Relaxed structures: P63/mmc Co(0001) on F-43m AlP(111)B

9 cells of Co(0001) on 4 of AlP(111)B, with [1-210] along [10-1]; the film is strained by +4.4% and +4.4% in the plane and −4.9% along its normal. The learned potential PET-MAD placed the film on the substrate, for up to three pairs of terminations. DFT then relaxed up to 6 Å on each side of the interface, with the rest of the substrate held and the rest of the film rigid, and the same atoms of each slab alone.

The interface (28 Al, 54 Co and 28 P atoms), relaxed in r2SCAN+rVV10:
110
Lattice="7.7267 0 0 -3.8633 6.6915 0 0 0 46.08" pbc="T T F"
P 0.004 4.456 6.907
Al 1.579 3.549 8.602
Al -1.574 3.55 8.597
Al 0.003 6.277 8.596
Al 0.002 0.003 9.128
P 2 1.153 9.268
P 5.73 1.154 9.266
P 3.866 4.387 9.266
P 0.002 4.46 10.042
Al 1.956 1.13 11.764
Al 5.772 1.129 11.762
Al 3.864 4.434 11.761
Al 0.001 4.46 12.238
P 0 2.231 12.653
P 3.863 2.231 12.653
P -1.932 5.576 12.653
P 1.932 5.576 12.653
Al 0 2.231 15.019
Al 3.863 2.231 15.019
Al -1.932 5.576 15.019
Al 1.932 5.576 15.019
P 0 0 15.808
P 3.863 0 15.808
P -1.932 3.346 15.808
P 1.932 3.346 15.808
Al 0 0 18.173
Al 3.863 0 18.173
Al -1.932 3.346 18.173
Al 1.932 3.346 18.173
P 1.932 1.115 18.962
P 5.795 1.115 18.962
P 0 4.461 18.962
P 3.863 4.461 18.962
Al 1.932 1.115 21.328
Al 5.795 1.115 21.328
Al 0 4.461 21.328
Al 3.863 4.461 21.328
P 0 2.231 22.116
P 3.863 2.231 22.116
P -1.932 5.576 22.116
P 1.932 5.576 22.116
Al -0.011 2.298 24.439
Al -1.878 5.53 24.439
Al 1.931 5.575 24.446
Al 3.843 2.218 24.549
P 0.051 0.028 25.011
P 5.794 3.344 25.336
P 1.889 3.388 25.292
P 0.016 6.632 25.291
Al 0.281 0.16 27.276
Al 1.497 3.609 27.648
Al 0.013 6.179 27.646
Al -1.727 3.462 27.725
P 2.234 1.287 27.959
P 5.908 0.94 28.057
P 3.771 4.643 28.057
Co -0.153 4.369 29.356
Co 3.577 6.522 29.623
Co 0.988 2.102 29.699
Co 3.603 2.075 29.702
Co -1.547 6.488 29.697
Co 2.388 4.313 29.818
Co 1.07 6.596 29.818
Co 6.212 2.15 29.856
Co 4.97 4.298 29.857
Co -0.226 1.294 31.627
Co 2.333 1.343 31.587
Co 1.017 3.587 31.592
Co -2.853 5.844 31.627
Co -0.246 5.774 31.591
Co 4.885 1.38 31.673
Co 3.64 3.534 31.673
Co -1.426 3.634 31.663
Co 2.342 5.81 31.654
Co 1.072 2.111 33.587
Co 3.628 2.091 33.641
Co 6.215 2.101 33.6
Co 2.345 4.326 33.598
Co 4.932 4.325 33.599
Co -1.496 6.558 33.587
Co 1.061 6.553 33.599
Co 3.641 6.558 33.641
Co -0.205 4.339 33.66
Co -0.224 1.353 35.543
Co 2.352 1.353 35.543
Co 4.927 1.353 35.543
Co -1.512 3.584 35.543
Co 1.064 3.584 35.543
Co 3.639 3.584 35.543
Co -2.8 5.814 35.543
Co -0.224 5.814 35.543
Co 2.352 5.814 35.543
Co 1.064 2.097 37.447
Co 3.639 2.097 37.447
Co 6.215 2.097 37.447
Co -0.224 4.327 37.447
Co 2.352 4.327 37.447
Co 4.927 4.327 37.447
Co -1.512 6.558 37.447
Co 1.064 6.558 37.447
Co 3.639 6.558 37.447
Co -0.224 1.353 39.35
Co 2.352 1.353 39.35
Co 4.927 1.353 39.35
Co -1.512 3.584 39.35
Co 1.064 3.584 39.35
Co 3.639 3.584 39.35
Co -2.8 5.814 39.35
Co -0.224 5.814 39.35
Co 2.352 5.814 39.35

The strained slab of P63/mmc Co(0001) alone (54 Co atoms), relaxed in r2SCAN+rVV10:
54
Lattice="7.7267 0 0 -3.8633 6.6915 0 0 0 23.04" pbc="T T F"
Co 1.069 2.1 6.7
Co 3.645 2.1 6.7
Co 6.22 2.1 6.7
Co -0.219 4.33 6.7
Co 2.357 4.33 6.7
Co 4.932 4.33 6.7
Co -1.507 6.561 6.7
Co 1.069 6.561 6.7
Co 3.645 6.561 6.7
Co -0.218 1.356 8.563
Co 2.358 1.356 8.562
Co 4.933 1.356 8.563
Co -1.506 3.586 8.563
Co 1.07 3.586 8.562
Co 3.646 3.586 8.562
Co -2.793 5.817 8.562
Co -0.218 5.817 8.563
Co 2.358 5.817 8.562
Co 1.071 2.099 10.557
Co 3.646 2.099 10.557
Co 6.222 2.099 10.557
Co -0.217 4.33 10.557
Co 2.358 4.33 10.557
Co 4.934 4.33 10.557
Co -1.505 6.56 10.557
Co 1.071 6.56 10.557
Co 3.646 6.56 10.557
Co -0.218 1.356 12.472
Co 2.358 1.356 12.472
Co 4.933 1.356 12.472
Co -1.506 3.586 12.472
Co 1.07 3.586 12.472
Co 3.646 3.586 12.472
Co -2.793 5.817 12.472
Co -0.218 5.817 12.472
Co 2.358 5.817 12.472
Co 1.07 2.099 14.376
Co 3.646 2.099 14.376
Co 6.221 2.099 14.376
Co -0.218 4.33 14.376
Co 2.358 4.33 14.376
Co 4.933 4.33 14.376
Co -1.506 6.56 14.376
Co 1.07 6.56 14.376
Co 3.646 6.56 14.376
Co -0.218 1.356 16.279
Co 2.358 1.356 16.279
Co 4.933 1.356 16.279
Co -1.506 3.586 16.279
Co 1.07 3.586 16.279
Co 3.646 3.586 16.279
Co -2.793 5.817 16.279
Co -0.218 5.817 16.279
Co 2.358 5.817 16.279

The interface (28 Al, 54 Co and 28 P atoms), relaxed in r2SCAN+rVV10:
110
Lattice="7.7267 0 0 -3.8633 6.6915 0 0 0 44.8" pbc="T T F"
Al 3.864 2.393 7.108
Al -2.07 5.498 7.108
Al 2.07 5.498 7.106
P 3.864 0.002 7.228
P 0.001 0.213 7.172
P -1.747 3.24 7.171
P 1.749 3.242 7.173
Al 0.004 0.006 9.548
Al -1.924 3.343 9.548
Al 1.93 3.344 9.549
Al 3.868 0 9.656
P 1.926 1.122 10.388
P 5.808 1.121 10.386
P 0.003 4.45 10.387
P 3.867 4.461 10.386
Al 1.932 1.115 12.747
Al 5.795 1.115 12.747
Al 0 4.461 12.747
Al 3.863 4.461 12.747
P 0 2.231 13.536
P 3.863 2.231 13.536
P -1.932 5.576 13.536
P 1.932 5.576 13.536
Al 0 2.231 15.902
Al 3.863 2.231 15.902
Al -1.932 5.576 15.902
Al 1.932 5.576 15.902
P 0 0 16.69
P 3.863 0 16.69
P -1.932 3.346 16.69
P 1.932 3.346 16.69
Al 0 0 19.056
Al 3.863 0 19.056
Al -1.932 3.346 19.056
Al 1.932 3.346 19.056
P 1.932 1.115 19.845
P 5.795 1.115 19.845
P 0 4.461 19.845
P 3.863 4.461 19.845
Al 1.928 1.112 22.179
Al 5.785 1.112 22.179
Al -0.006 4.462 22.179
Al 3.857 4.459 22.209
P -0.007 2.228 22.948
P 3.856 2.213 22.946
P -1.925 5.582 22.945
P 1.911 5.583 22.945
Al 3.856 2.087 25.282
Al -0.009 2.224 25.277
Al -1.822 5.637 25.281
Al 1.809 5.638 25.282
P -0.006 0.03 26.125
P -1.91 3.322 26.124
P 1.893 3.321 26.122
P -0.007 6.683 26.373
Al 3.853 4.454 26.686
Co 3.853 1.472 28.234
Co -1.294 5.939 28.234
Co 1.273 5.939 28.234
Co 1.28 1.474 28.265
Co 6.425 1.475 28.266
Co 2.447 3.64 28.299
Co 5.257 3.639 28.299
Co -0.011 3.708 28.264
Co 3.851 6.074 28.301
Co -0.012 2.22 30.137
Co 3.849 4.452 30.119
Co -0.013 6.682 30.105
Co 2.577 2.192 30.166
Co 5.124 2.192 30.168
Co -1.283 4.478 30.167
Co 1.256 4.479 30.166
Co -2.556 6.684 30.166
Co 2.529 6.684 30.168
Co 1.27 1.479 32.148
Co 3.852 1.469 32.145
Co 6.436 1.48 32.146
Co -0.011 3.697 32.147
Co 2.563 3.704 32.124
Co 5.143 3.704 32.124
Co -1.294 5.94 32.145
Co 1.272 5.939 32.146
Co 3.853 5.939 32.124
Co -0.012 2.22 34.066
Co 2.563 2.22 34.066
Co 5.139 2.22 34.066
Co -1.3 4.45 34.066
Co 1.276 4.45 34.066
Co 3.851 4.45 34.066
Co -2.588 6.681 34.066
Co -0.012 6.681 34.066
Co 2.563 6.681 34.066
Co 1.276 1.476 35.969
Co 3.851 1.476 35.969
Co 6.427 1.476 35.969
Co -0.012 3.707 35.969
Co 2.563 3.707 35.969
Co 5.139 3.707 35.969
Co -1.3 5.937 35.969
Co 1.276 5.937 35.969
Co 3.851 5.937 35.969
Co -0.012 2.22 37.873
Co 2.563 2.22 37.873
Co 5.139 2.22 37.873
Co -1.3 4.45 37.873
Co 1.276 4.45 37.873
Co 3.851 4.45 37.873
Co -2.588 6.681 37.873
Co -0.012 6.681 37.873
Co 2.563 6.681 37.873

The slab of F-43m AlP(111)B alone (28 Al and 28 P atoms), relaxed in r2SCAN+rVV10:
56
Lattice="7.7267 0 0 -3.8633 6.6915 0 0 0 33.6" pbc="T T F"
Al 3.864 2.393 6.833
Al -2.07 5.498 6.833
Al 2.07 5.498 6.831
P 0.001 0.213 6.897
P -1.747 3.24 6.896
P 1.749 3.242 6.898
P 3.864 0.002 6.953
Al 0.004 0.006 9.273
Al -1.924 3.343 9.273
Al 1.93 3.344 9.274
Al 3.868 0 9.381
P 1.926 1.122 10.113
P 5.808 1.121 10.111
P 0.003 4.45 10.112
P 3.867 4.461 10.111
Al 1.932 1.115 12.472
Al 5.795 1.115 12.472
Al 0 4.461 12.472
Al 3.863 4.461 12.472
P 0 2.231 13.261
P 3.863 2.231 13.261
P -1.932 5.576 13.261
P 1.932 5.576 13.261
Al 0 2.231 15.627
Al 3.863 2.231 15.627
Al -1.932 5.576 15.627
Al 1.932 5.576 15.627
P 0 0 16.415
P 3.863 0 16.415
P -1.932 3.346 16.415
P 1.932 3.346 16.415
Al 0 0 18.781
Al 3.863 0 18.781
Al -1.932 3.346 18.781
Al 1.932 3.346 18.781
P 1.932 1.115 19.57
P 5.795 1.115 19.57
P 0 4.461 19.57
P 3.863 4.461 19.57
Al 1.908 1.126 21.942
Al 5.813 1.126 21.942
Al -0.003 4.435 21.942
Al 3.86 4.46 21.927
P 3.86 2.226 22.669
P -1.932 5.577 22.668
P 1.925 5.576 22.668
P -0.004 2.229 22.896
Al 3.858 2.074 25.009
Al -1.803 5.652 25.008
Al 1.792 5.651 25.008
Al -0.006 2.229 25.345
P 2.012 3.393 25.898
P 5.702 3.394 25.898
P 3.858 6.59 25.896
P -0.006 6.689 26.054
Al 3.857 4.46 26.786
